Relaxed surfaces of Sc7C5 (C2/m)

Miller indices refer to the conventional cell with roughly a = 10.9 Å, b = 3.3 Å, c = 9.8 Å, beta = 106.1°. A slab's termination, or an adsorbate's site, needn't be the most stable one. Unless it was free, the lattice is the bulk crystal's, which may come from another functional.

A (10-2) slab (15 C and 21 Sc atoms), relaxed in RPBE with the first 14 atoms held:
36
Lattice="3.3422 0 0 0 21.4891 0 0 0 22.0775" pbc="T T F"
C 0 17.56 9.746
C 1.671 20.488 9.891
C 0 2.435 10.69
Sc 1.671 7.402 10.829
Sc 1.671 10.668 10.908
C 0 5.814 11.039
Sc 0 13.707 11.017
Sc 1.671 16.559 11.039
Sc 0 19.411 11.06
Sc 1.671 0.961 11.17
Sc 1.671 4.227 11.248
C 0 9.194 11.387
C 1.671 12.63 12.187
C 0 15.558 12.332
Sc 1.671 2.766 8.545
Sc 1.671 12.474 8.451
Sc 0 15.597 8.535
C 1.671 7.522 8.631
Sc 1.671 18.539 8.64
Sc 0 21.34 8.646
Sc 0 9.014 8.657
Sc 0 5.85 8.797
C 0 11.335 9.233
C 1.671 14.539 9.416
C 0 3.584 9.707
C 0 8.045 12.371
C 1.671 18.579 12.662
C 0 0.294 12.844
Sc 0 5.779 13.28
Sc 0 2.615 13.42
C 1.671 4.107 13.446
Sc 0 11.778 13.431
Sc 1.671 14.579 13.437
Sc 1.671 8.863 13.532
Sc 0 17.521 13.543
Sc 1.671 20.644 13.626

A (10-2) slab (15 C and 21 Sc atoms), relaxed in RPBE with the first 22 atoms held:
36
Lattice="3.3422 0 0 0 21.4891 0 0 0 22.0775" pbc="T T F"
Sc 1.671 12.474 7.201
Sc 1.671 2.766 7.295
Sc 0 15.597 7.285
C 1.671 7.522 7.381
Sc 0 9.014 7.407
Sc 1.671 18.539 7.39
Sc 0 21.34 7.396
Sc 0 5.85 7.547
C 0 11.335 7.983
C 1.671 14.539 8.166
C 0 3.584 8.457
C 0 17.56 8.496
C 1.671 20.488 8.641
C 0 2.435 9.44
Sc 1.671 7.402 9.579
Sc 1.671 10.668 9.658
C 0 5.814 9.789
Sc 0 13.707 9.767
Sc 1.671 16.559 9.789
Sc 0 19.411 9.81
Sc 1.671 0.961 9.92
Sc 1.671 4.227 9.998
C 0 9.131 10.641
C 1.671 12.542 11.098
C 0 7.873 11.326
C 0 15.524 11.274
C 1.671 18.565 11.4
C 0 0.272 11.582
Sc 0 5.698 12.079
Sc 0 2.568 12.162
C 1.671 4.055 12.199
Sc 0 11.545 12.162
Sc 1.671 14.508 12.247
Sc 0 17.53 12.321
Sc 1.671 20.624 12.372
Sc 1.671 8.732 12.479

A (10-2) slab with N added as an adsorbate (30 C, 1 N and 42 Sc atoms), relaxed in RPBE with the first 44 atoms held:
73
Lattice="6.6844 0 0 0 21.4891 0 0 0 22.0775" pbc="T T F"
Sc 1.671 12.474 7.201
Sc 5.013 12.474 7.201
Sc 1.671 2.766 7.295
Sc 5.013 2.766 7.295
Sc 0 15.597 7.285
Sc 3.342 15.597 7.285
C 1.671 7.522 7.381
C 5.013 7.522 7.381
Sc 0 9.014 7.407
Sc 3.342 9.014 7.407
Sc 1.671 18.539 7.39
Sc 5.013 18.539 7.39
Sc 0 21.34 7.396
Sc 3.342 21.34 7.396
Sc 0 5.85 7.547
Sc 3.342 5.85 7.547
C 0 11.335 7.983
C 3.342 11.335 7.983
C 1.671 14.539 8.166
C 5.013 14.539 8.166
C 0 3.584 8.457
C 3.342 3.584 8.457
C 0 17.56 8.496
C 3.342 17.56 8.496
C 1.671 20.488 8.641
C 5.013 20.488 8.641
C 0 2.435 9.44
C 3.342 2.435 9.44
Sc 1.671 7.402 9.579
Sc 5.013 7.402 9.579
Sc 1.671 10.668 9.658
Sc 5.013 10.668 9.658
C 0 5.814 9.789
C 3.342 5.814 9.789
Sc 0 13.707 9.767
Sc 3.342 13.707 9.767
Sc 1.671 16.559 9.789
Sc 5.013 16.559 9.789
Sc 0 19.411 9.81
Sc 3.342 19.411 9.81
Sc 1.671 0.961 9.92
Sc 5.013 0.961 9.92
Sc 1.671 4.227 9.998
Sc 5.013 4.227 9.998
C 0.01 9.085 10.614
C 3.332 9.085 10.614
C 1.671 12.607 11.034
C 5.013 12.55 11.107
C 3.352 7.831 11.32
C 6.675 7.831 11.32
C 0 15.538 11.264
C 3.342 15.538 11.264
C 1.671 18.567 11.399
C 5.013 18.569 11.405
C 0 0.271 11.581
C 3.342 0.271 11.581
Sc 3.355 5.684 12.08
Sc 6.671 5.684 12.08
Sc 0.002 2.56 12.167
Sc 3.34 2.56 12.167
C 5.013 4.033 12.195
C 1.671 4.052 12.204
Sc 1.671 14.541 12.227
Sc 5.013 14.508 12.229
Sc 0.114 11.561 12.259
Sc 3.228 11.561 12.259
Sc 0.001 17.534 12.322
Sc 3.341 17.534 12.322
Sc 5.013 8.737 12.407
Sc 1.671 20.623 12.37
Sc 5.013 20.625 12.371
Sc 1.671 8.766 12.487
N 1.671 10.614 13.187

A (10-2) slab with N added as an adsorbate (30 C, 1 N and 42 Sc atoms), relaxed in RPBE with the first 44 atoms held:
73
Lattice="6.6844 0 0 0 21.4891 0 0 0 22.0775" pbc="T T F"
Sc 1.671 12.474 7.201
Sc 5.013 12.474 7.201
Sc 1.671 2.766 7.295
Sc 5.013 2.766 7.295
Sc 0 15.597 7.285
Sc 3.342 15.597 7.285
C 1.671 7.522 7.381
C 5.013 7.522 7.381
Sc 0 9.014 7.407
Sc 3.342 9.014 7.407
Sc 1.671 18.539 7.39
Sc 5.013 18.539 7.39
Sc 0 21.34 7.396
Sc 3.342 21.34 7.396
Sc 0 5.85 7.547
Sc 3.342 5.85 7.547
C 0 11.335 7.983
C 3.342 11.335 7.983
C 1.671 14.539 8.166
C 5.013 14.539 8.166
C 0 3.584 8.457
C 3.342 3.584 8.457
C 0 17.56 8.496
C 3.342 17.56 8.496
C 1.671 20.488 8.641
C 5.013 20.488 8.641
C 0 2.435 9.44
C 3.342 2.435 9.44
Sc 1.671 7.402 9.579
Sc 5.013 7.402 9.579
Sc 1.671 10.668 9.658
Sc 5.013 10.668 9.658
C 0 5.814 9.789
C 3.342 5.814 9.789
Sc 0 13.707 9.767
Sc 3.342 13.707 9.767
Sc 1.671 16.559 9.789
Sc 5.013 16.559 9.789
Sc 0 19.411 9.81
Sc 3.342 19.411 9.81
Sc 1.671 0.961 9.92
Sc 5.013 0.961 9.92
Sc 1.671 4.227 9.998
Sc 5.013 4.227 9.998
C 0 8.979 10.37
C 3.342 9.251 10.842
C 1.694 12.536 11.129
C 4.991 12.536 11.129
C 0 7.795 11.201
C 0 15.525 11.261
C 3.342 15.539 11.264
C 1.67 18.571 11.401
C 5.014 18.571 11.401
C 3.342 7.96 11.458
C 0 0.278 11.585
C 3.342 0.28 11.587
Sc 0 5.672 12.067
Sc 3.342 5.739 12.051
Sc 3.342 11.533 12.124
Sc 0 2.568 12.167
Sc 3.342 2.582 12.174
C 1.671 4.062 12.2
C 5.014 4.062 12.2
Sc 1.678 14.536 12.246
Sc 5.006 14.536 12.246
Sc 0 17.532 12.318
Sc 3.342 17.54 12.32
Sc 1.671 20.63 12.373
Sc 5.013 20.63 12.373
Sc 1.491 8.878 12.46
Sc 5.193 8.878 12.46
Sc 0 11.76 12.457
N 0 9.969 13.314

A (10-2) slab with H added as an adsorbate (30 C, 1 H and 42 Sc atoms), relaxed in RPBE with the first 44 atoms held:
73
Lattice="6.6844 0 0 0 21.4891 0 0 0 22.0775" pbc="T T F"
Sc 1.671 12.474 7.201
Sc 5.013 12.474 7.201
Sc 1.671 2.766 7.295
Sc 5.013 2.766 7.295
Sc 0 15.597 7.285
Sc 3.342 15.597 7.285
C 1.671 7.522 7.381
C 5.013 7.522 7.381
Sc 0 9.014 7.407
Sc 3.342 9.014 7.407
Sc 1.671 18.539 7.39
Sc 5.013 18.539 7.39
Sc 0 21.34 7.396
Sc 3.342 21.34 7.396
Sc 0 5.85 7.547
Sc 3.342 5.85 7.547
C 0 11.335 7.983
C 3.342 11.335 7.983
C 1.671 14.539 8.166
C 5.013 14.539 8.166
C 0 3.584 8.457
C 3.342 3.584 8.457
C 0 17.56 8.496
C 3.342 17.56 8.496
C 1.671 20.488 8.641
C 5.013 20.488 8.641
C 0 2.435 9.44
C 3.342 2.435 9.44
Sc 1.671 7.402 9.579
Sc 5.013 7.402 9.579
Sc 1.671 10.668 9.658
Sc 5.013 10.668 9.658
C 0 5.814 9.789
C 3.342 5.814 9.789
Sc 0 13.707 9.767
Sc 3.342 13.707 9.767
Sc 1.671 16.559 9.789
Sc 5.013 16.559 9.789
Sc 0 19.411 9.81
Sc 3.342 19.411 9.81
Sc 1.671 0.961 9.92
Sc 5.013 0.961 9.92
Sc 1.671 4.227 9.998
Sc 5.013 4.227 9.998
C 0 9.06 10.554
C 3.341 9.17 10.676
C 1.68 12.535 11.073
C 5.005 12.535 11.073
C 0 15.545 11.239
C -0.001 7.823 11.28
C 3.342 15.521 11.287
C 3.342 7.903 11.362
C 1.672 18.571 11.393
C 5.012 18.571 11.393
C 0 0.273 11.582
C 3.342 0.276 11.584
Sc 0 5.684 12.086
Sc 3.343 5.708 12.069
Sc 3.342 11.53 12.131
Sc 0 2.566 12.162
Sc 3.342 2.57 12.166
C 1.672 4.056 12.2
C 5.012 4.056 12.2
Sc 0 11.731 12.281
Sc 1.624 14.493 12.274
Sc 5.061 14.493 12.274
Sc 0 17.54 12.307
Sc 3.342 17.518 12.316
Sc 1.629 8.762 12.44
Sc 5.055 8.764 12.44
Sc 1.672 20.624 12.371
Sc 5.013 20.623 12.371
H 0 13.507 13.377

A (10-2) slab with H added as an adsorbate (30 C, 1 H and 42 Sc atoms), relaxed in RPBE with the first 44 atoms held:
73
Lattice="6.6844 0 0 0 21.4891 0 0 0 22.0775" pbc="T T F"
Sc 1.671 12.474 7.201
Sc 5.013 12.474 7.201
Sc 1.671 2.766 7.295
Sc 5.013 2.766 7.295
Sc 0 15.597 7.285
Sc 3.342 15.597 7.285
C 1.671 7.522 7.381
C 5.013 7.522 7.381
Sc 0 9.014 7.407
Sc 3.342 9.014 7.407
Sc 1.671 18.539 7.39
Sc 5.013 18.539 7.39
Sc 0 21.34 7.396
Sc 3.342 21.34 7.396
Sc 0 5.85 7.547
Sc 3.342 5.85 7.547
C 0 11.335 7.983
C 3.342 11.335 7.983
C 1.671 14.539 8.166
C 5.013 14.539 8.166
C 0 3.584 8.457
C 3.342 3.584 8.457
C 0 17.56 8.496
C 3.342 17.56 8.496
C 1.671 20.488 8.641
C 5.013 20.488 8.641
C 0 2.435 9.44
C 3.342 2.435 9.44
Sc 1.671 7.402 9.579
Sc 5.013 7.402 9.579
Sc 1.671 10.668 9.658
Sc 5.013 10.668 9.658
C 0 5.814 9.789
C 3.342 5.814 9.789
Sc 0 13.707 9.767
Sc 3.342 13.707 9.767
Sc 1.671 16.559 9.789
Sc 5.013 16.559 9.789
Sc 0 19.411 9.81
Sc 3.342 19.411 9.81
Sc 1.671 0.961 9.92
Sc 5.013 0.961 9.92
Sc 1.671 4.227 9.998
Sc 5.013 4.227 9.998
C 0 9.104 10.615
C 3.342 9.141 10.667
C 1.669 12.543 11.1
C 5.016 12.543 11.1
C 0 7.852 11.313
C 3.342 7.882 11.344
C 0 15.524 11.276
C 3.342 15.523 11.275
C 1.671 18.565 11.4
C 5.013 18.565 11.4
C 0 0.272 11.581
C 3.342 0.272 11.581
Sc 0 5.692 12.074
Sc 3.342 5.709 12.079
Sc 3.342 11.554 12.146
Sc 0 2.567 12.168
Sc 3.342 2.57 12.168
C 1.67 4.051 12.199
C 5.014 4.051 12.199
Sc 0 11.522 12.176
Sc 1.671 14.506 12.247
Sc 5.014 14.506 12.247
Sc 0 17.53 12.32
Sc 3.342 17.53 12.32
Sc 1.671 20.624 12.371
Sc 5.013 20.624 12.371
Sc 1.636 8.783 12.461
Sc 5.049 8.783 12.461
H 0 9.804 13.401

A (10-2) slab with H added as an adsorbate (30 C, 1 H and 42 Sc atoms), relaxed in RPBE with the first 44 atoms held:
73
Lattice="6.6844 0 0 0 21.4891 0 0 0 22.0775" pbc="T T F"
Sc 1.671 12.474 7.201
Sc 5.013 12.474 7.201
Sc 1.671 2.766 7.295
Sc 5.013 2.766 7.295
Sc 0 15.597 7.285
Sc 3.342 15.597 7.285
C 1.671 7.522 7.381
C 5.013 7.522 7.381
Sc 0 9.014 7.407
Sc 3.342 9.014 7.407
Sc 1.671 18.539 7.39
Sc 5.013 18.539 7.39
Sc 0 21.34 7.396
Sc 3.342 21.34 7.396
Sc 0 5.85 7.547
Sc 3.342 5.85 7.547
C 0 11.335 7.983
C 3.342 11.335 7.983
C 1.671 14.539 8.166
C 5.013 14.539 8.166
C 0 3.584 8.457
C 3.342 3.584 8.457
C 0 17.56 8.496
C 3.342 17.56 8.496
C 1.671 20.488 8.641
C 5.013 20.488 8.641
C 0 2.435 9.44
C 3.342 2.435 9.44
Sc 1.671 7.402 9.579
Sc 5.013 7.402 9.579
Sc 1.671 10.668 9.658
Sc 5.013 10.668 9.658
C 0 5.814 9.789
C 3.342 5.814 9.789
Sc 0 13.707 9.767
Sc 3.342 13.707 9.767
Sc 1.671 16.559 9.789
Sc 5.013 16.559 9.789
Sc 0 19.411 9.81
Sc 3.342 19.411 9.81
Sc 1.671 0.961 9.92
Sc 5.013 0.961 9.92
Sc 1.671 4.227 9.998
Sc 5.013 4.227 9.998
C 0 9.157 10.643
C 3.342 9.157 10.643
C 1.671 12.54 11.099
C 5.013 12.541 11.098
C 3.344 7.9 11.319
C 6.683 7.9 11.319
C 0 15.523 11.276
C 3.342 15.523 11.276
C 1.671 18.567 11.401
C 5.013 18.564 11.4
C 3.346 0.268 11.574
C 6.68 0.268 11.574
Sc 3.388 2.527 12.084
Sc 6.638 2.527 12.084
Sc 3.377 5.761 12.051
Sc 6.65 5.761 12.051
C 5.013 4.038 12.193
C 1.671 4.085 12.239
Sc 0 11.538 12.157
Sc 3.342 11.538 12.157
Sc 1.671 14.505 12.247
Sc 5.013 14.506 12.247
Sc 0 17.529 12.322
Sc 3.342 17.529 12.322
Sc 1.671 20.62 12.368
Sc 5.013 20.614 12.371
Sc 1.671 8.719 12.492
Sc 5.013 8.727 12.493
H 1.671 4.031 13.368

A (10-2) slab with OH added as an adsorbate (30 C, 1 H, 1 O and 42 Sc atoms), relaxed in RPBE with the first 44 atoms held:
74
Lattice="6.6844 0 0 0 21.4891 0 0 0 22.0775" pbc="T T F"
Sc 1.671 12.474 7.201
Sc 5.013 12.474 7.201
Sc 1.671 2.766 7.295
Sc 5.013 2.766 7.295
Sc 0 15.597 7.285
Sc 3.342 15.597 7.285
C 1.671 7.522 7.381
C 5.013 7.522 7.381
Sc 0 9.014 7.407
Sc 3.342 9.014 7.407
Sc 1.671 18.539 7.39
Sc 5.013 18.539 7.39
Sc 0 21.34 7.396
Sc 3.342 21.34 7.396
Sc 0 5.85 7.547
Sc 3.342 5.85 7.547
C 0 11.335 7.983
C 3.342 11.335 7.983
C 1.671 14.539 8.166
C 5.013 14.539 8.166
C 0 3.584 8.457
C 3.342 3.584 8.457
C 0 17.56 8.496
C 3.342 17.56 8.496
C 1.671 20.488 8.641
C 5.013 20.488 8.641
C 0 2.435 9.44
C 3.342 2.435 9.44
Sc 1.671 7.402 9.579
Sc 5.013 7.402 9.579
Sc 1.671 10.668 9.658
Sc 5.013 10.668 9.658
C 0 5.814 9.789
C 3.342 5.814 9.789
Sc 0 13.707 9.767
Sc 3.342 13.707 9.767
Sc 1.671 16.559 9.789
Sc 5.013 16.559 9.789
Sc 0 19.411 9.81
Sc 3.342 19.411 9.81
Sc 1.671 0.961 9.92
Sc 5.013 0.961 9.92
Sc 1.671 4.227 9.998
Sc 5.013 4.227 9.998
C 0 9.059 10.552
C 3.342 9.177 10.684
C 1.675 12.54 11.073
C 5.01 12.54 11.073
C 0 15.542 11.238
C 0 7.824 11.28
C 3.342 15.518 11.292
C 3.342 7.91 11.369
C 1.673 18.571 11.392
C 5.012 18.571 11.392
C 0 0.274 11.581
C 3.342 0.276 11.585
Sc 0 5.682 12.086
Sc 3.342 5.71 12.069
Sc 3.342 11.528 12.119
Sc 0 2.564 12.161
Sc 3.342 2.57 12.165
C 1.672 4.055 12.2
C 5.013 4.055 12.2
Sc 0 11.732 12.296
Sc 1.617 14.492 12.284
Sc 5.067 14.492 12.284
Sc 0 17.543 12.305
Sc 3.342 17.515 12.317
Sc 1.625 8.77 12.44
Sc 5.059 8.771 12.44
Sc 1.671 20.622 12.37
Sc 5.013 20.623 12.37
O 0 13.483 13.587
H 6.683 13.391 14.553

A (10-2) slab with OH added as an adsorbate (30 C, 1 H, 1 O and 42 Sc atoms), relaxed in RPBE with the first 44 atoms held:
74
Lattice="6.6844 0 0 0 21.4891 0 0 0 22.0775" pbc="T T F"
Sc 1.671 12.474 7.201
Sc 5.013 12.474 7.201
Sc 1.671 2.766 7.295
Sc 5.013 2.766 7.295
Sc 0 15.597 7.285
Sc 3.342 15.597 7.285
C 1.671 7.522 7.381
C 5.013 7.522 7.381
Sc 0 9.014 7.407
Sc 3.342 9.014 7.407
Sc 1.671 18.539 7.39
Sc 5.013 18.539 7.39
Sc 0 21.34 7.396
Sc 3.342 21.34 7.396
Sc 0 5.85 7.547
Sc 3.342 5.85 7.547
C 0 11.335 7.983
C 3.342 11.335 7.983
C 1.671 14.539 8.166
C 5.013 14.539 8.166
C 0 3.584 8.457
C 3.342 3.584 8.457
C 0 17.56 8.496
C 3.342 17.56 8.496
C 1.671 20.488 8.641
C 5.013 20.488 8.641
C 0 2.435 9.44
C 3.342 2.435 9.44
Sc 1.671 7.402 9.579
Sc 5.013 7.402 9.579
Sc 1.671 10.668 9.658
Sc 5.013 10.668 9.658
C 0 5.814 9.789
C 3.342 5.814 9.789
Sc 0 13.707 9.767
Sc 3.342 13.707 9.767
Sc 1.671 16.559 9.789
Sc 5.013 16.559 9.789
Sc 0 19.411 9.81
Sc 3.342 19.411 9.81
Sc 1.671 0.961 9.92
Sc 5.013 0.961 9.92
Sc 1.671 4.227 9.998
Sc 5.013 4.227 9.998
C 0 9.082 10.57
C 3.342 9.152 10.669
C 1.669 12.546 11.096
C 5.015 12.546 11.096
C 0 7.846 11.282
C 3.342 7.895 11.337
C 0 15.525 11.273
C 3.342 15.523 11.282
C 1.671 18.565 11.398
C 5.013 18.565 11.398
C 0 0.27 11.58
C 3.342 0.271 11.58
Sc 0 5.691 12.077
Sc 3.342 5.714 12.082
Sc 3.342 11.534 12.115
Sc 0 2.566 12.168
Sc 3.342 2.57 12.168
C 1.671 4.049 12.198
C 5.014 4.049 12.198
Sc 0 11.57 12.202
Sc 1.666 14.503 12.252
Sc 5.018 14.503 12.252
Sc 0 17.53 12.319
Sc 3.342 17.53 12.319
Sc 1.671 20.623 12.371
Sc 5.013 20.623 12.371
Sc 1.628 8.767 12.487
Sc 5.057 8.767 12.487
O 0 9.786 13.604
H 0 9.99 14.553

A (101) slab with C3Sc7 beyond the crystal's formula (18 C and 28 Sc atoms), relaxed in r2SCAN:
46
Lattice="3.3155 0 0 0 16.5733 0 0 0 26.7397" pbc="T T F"
Sc 0.144 2.926 7.592
Sc 1.802 5.95 7.594
Sc 0.144 8.978 7.933
C 1.802 3.93 8.476
Sc 1.802 12.055 8.505
C 0.144 6.85 8.696
C 1.802 9.862 9.011
C 0.144 13.388 9.077
Sc 1.802 14.98 9.358
Sc 1.802 2.02 9.985
Sc 0.144 4.862 9.973
Sc 1.802 7.706 10.263
Sc 0.144 10.404 10.702
Sc 0.144 13.332 11.302
C 1.802 14.897 11.599
C 0.144 8.335 11.703
C 1.802 5.008 11.785
Sc 0.144 16.514 11.855
C 1.802 11.462 11.984
C 1.802 1.542 12.103
Sc 0.144 3.146 12.392
Sc 0.144 6.291 12.712
Sc 1.802 9.287 13.026
Sc 0.144 11.78 13.713
Sc 1.802 14.778 14.027
Sc 1.802 1.349 14.348
C 0.144 2.953 14.637
C 0.144 9.607 14.752
Sc 1.802 4.554 14.885
C 1.802 12.733 15.035
C 0.144 16.059 14.955
C 0.144 6.171 15.14
Sc 1.802 7.736 15.439
Sc 1.802 10.662 16.037
Sc 0.144 13.362 16.476
Sc 0.144 2.473 16.756
Sc 1.802 16.205 16.768
Sc 0.144 6.086 17.382
C 1.802 7.678 17.665
C 0.144 11.204 17.727
C 1.802 14.216 18.043
Sc 0.144 9.011 18.24
C 0.144 0.562 18.266
Sc 1.802 12.087 18.805
Sc 1.802 1.569 19.147
Sc 0.144 15.116 19.145

A (101) slab with Sc2 beyond the crystal's formula (20 C and 30 Sc atoms), relaxed in r2SCAN:
50
Lattice="3.3155 0 0 0 16.5733 0 0 0 27.8476" pbc="T T F"
Sc 3.3 12.321 7.811
Sc 1.651 15.018 8.113
Sc 3.307 1.445 8.205
Sc 1.649 4.462 8.494
Sc 0.01 7.591 9.082
C 3.309 16.008 9.124
C 1.649 2.348 9.297
C 1.648 12.513 9.309
C 3.306 5.366 9.55
C 1.672 8.848 9.698
Sc 0.035 10.518 9.994
Sc 3.312 13.87 10.4
Sc 1.647 0.35 10.558
Sc 3.305 3.214 10.832
Sc 1.643 5.922 11.242
Sc 1.695 8.825 11.889
C 0.019 10.401 12.2
C 1.646 3.861 12.259
C 0.001 0.521 12.397
C 3.304 6.96 12.544
Sc 1.672 12.016 12.453
C 0.01 13.62 12.635
Sc 1.673 15.208 12.946
Sc 1.66 1.802 13.269
Sc 3.295 4.809 13.569
Sc 1.637 7.271 14.279
Sc 0.002 10.278 14.579
Sc 0.015 13.445 14.902
C 1.668 15.033 15.212
C 1.647 5.119 15.303
Sc 0.015 0.063 15.394
C 1.659 11.559 15.451
C 1.677 1.678 15.648
C 3.304 8.219 15.588
Sc 0.038 3.255 15.958
Sc 3.3 6.157 16.605
Sc 1.647 8.865 17.015
Sc 3.305 11.73 17.29
Sc 1.654 14.783 17.447
Sc 1.693 1.562 17.853
C 0.014 3.231 18.15
C 1.649 6.713 18.297
C 3.306 16.14 18.539
C 3.307 9.731 18.551
C 1.651 12.645 18.724
Sc 1.668 4.488 18.765
Sc 3.307 7.618 19.354
Sc 1.649 10.634 19.643
Sc 3.309 13.635 19.734
Sc 1.642 16.332 20.037

A (101) slab with C3Sc9 beyond the crystal's formula (38 C and 58 Sc atoms), relaxed in r2SCAN:
96
Lattice="6.6311 0 0 0 16.5733 0 0 0 27.8476" pbc="T T F"
Sc 4.974 12.322 7.89
Sc 4.971 15.371 7.853
Sc 1.657 14.94 8.149
Sc 0.007 1.489 8.171
Sc 3.306 1.487 8.173
Sc 1.657 4.493 8.493
Sc 4.973 4.482 8.493
Sc 0.004 7.59 9.084
Sc 3.311 7.589 9.084
C 0.008 16.033 9.052
C 3.307 16.03 9.058
C 1.657 2.387 9.273
C 4.972 2.36 9.283
C 3.317 5.377 9.561
C 6.628 5.378 9.558
C 1.658 8.865 9.678
C 4.972 8.874 9.691
C 4.974 12.269 9.921
Sc 3.364 10.519 10.014
Sc 6.581 10.519 10.014
Sc 3.4 13.928 10.402
Sc 6.541 13.933 10.402
Sc 1.653 0.344 10.516
Sc 4.974 0.369 10.539
Sc 0.001 3.213 10.823
Sc 3.314 3.219 10.822
Sc 4.972 5.916 11.249
Sc 1.659 5.923 11.251
Sc 1.656 8.837 11.883
Sc 4.971 8.814 11.913
C 0.009 10.373 12.247
C 3.304 10.373 12.247
C 6.63 0.53 12.309
C 1.657 3.853 12.259
C 4.973 3.854 12.259
C 3.318 0.512 12.364
Sc 4.971 12.018 12.356
C 3.318 6.948 12.547
C 6.628 6.947 12.546
Sc 1.661 12.024 12.488
C 0.003 13.639 12.629
C 3.311 13.636 12.628
Sc 1.655 15.199 12.929
Sc 4.976 15.216 12.952
Sc 1.651 1.787 13.247
Sc 4.981 1.794 13.253
Sc 0.002 4.813 13.562
Sc 3.313 4.799 13.571
Sc 1.66 7.281 14.277
Sc 4.972 7.267 14.286
Sc 3.322 10.292 14.601
Sc 6.624 10.285 14.595
Sc 6.628 13.437 14.895
Sc 3.318 13.454 14.918
C 1.662 15.017 15.219
C 4.97 15.014 15.219
C 1.655 5.132 15.3
C 4.976 5.132 15.302
Sc 3.312 0.055 15.36
Sc 0.003 0.062 15.492
C 4.975 11.55 15.539
C 1.656 11.567 15.483
C 1.669 1.706 15.601
C 4.965 1.706 15.601
C 0 8.226 15.589
C 3.316 8.226 15.589
Sc 0.002 3.266 15.934
Sc 3.318 3.243 15.965
Sc 0.001 6.164 16.598
Sc 3.315 6.156 16.596
Sc 1.66 8.86 17.025
Sc 4.972 8.867 17.024
Sc -0.001 11.711 17.308
Sc 3.32 11.736 17.331
Sc 1.573 14.725 17.445
Sc 5.063 14.72 17.446
Sc 1.61 1.561 17.833
Sc 5.023 1.561 17.834
C -0.001 16.384 17.927
C 0.001 3.206 18.157
C 3.316 3.215 18.17
C 1.657 6.703 18.287
C 4.976 6.701 18.289
C 0.002 9.719 18.564
C 3.316 9.693 18.574
Sc 1.662 4.49 18.764
Sc 4.97 4.489 18.764
C 1.666 12.623 18.789
C 4.965 12.62 18.796
Sc 0.001 7.598 19.355
Sc 3.316 7.586 19.354
Sc 1.667 10.593 19.675
Sc 4.966 10.591 19.677
Sc 3.316 13.713 19.699
Sc 0.002 13.281 19.995
Sc 0 16.33 19.957

A (101) slab (20 C and 28 Sc atoms), relaxed in r2SCAN:
48
Lattice="3.3155 0 0 0 16.5733 0 0 0 26.7397" pbc="T T F"
Sc 0.155 2.659 7.641
Sc 1.809 5.784 7.584
Sc 0.149 8.876 7.918
C 1.812 3.708 8.495
Sc 1.812 12.11 8.56
C 0.151 6.713 8.673
C 1.807 9.796 8.95
C 0.155 13.397 9.031
C 0.158 0.368 9.343
Sc 1.823 15.243 9.252
Sc 1.817 1.714 9.909
Sc 0.152 4.79 9.966
Sc 1.806 7.61 10.26
Sc 0.145 10.357 10.666
Sc 0.168 13.371 11.214
C 1.811 5.039 11.672
C 0.147 8.295 11.687
C 1.821 14.87 11.655
Sc 0.161 16.496 11.73
C 1.804 11.394 11.935
C 1.819 1.568 12.102
Sc 0.162 3.11 12.39
Sc 0.153 6.25 12.702
Sc 1.8 9.269 13.01
Sc 0.142 11.78 13.663
Sc 1.811 14.8 13.969
Sc 1.82 1.366 14.277
C 0.161 2.909 14.565
C 0.147 9.655 14.74
Sc 1.819 4.552 14.939
C 0.163 6.178 15.017
C 1.805 12.755 14.986
C 0.154 16.013 14.998
Sc 1.825 7.678 15.458
Sc 1.803 10.693 16.007
Sc 0.148 13.441 16.412
Sc 1.809 16.26 16.704
Sc 0.159 2.76 16.757
C 1.816 4.104 17.33
Sc 0.165 5.804 17.418
C 1.812 7.651 17.641
C 0.149 11.254 17.723
C 1.809 14.338 17.999
Sc 0.154 8.938 18.11
C 0.154 0.772 18.175
Sc 1.807 12.175 18.754
Sc 1.813 1.825 19.025
Sc 0.152 15.268 19.087
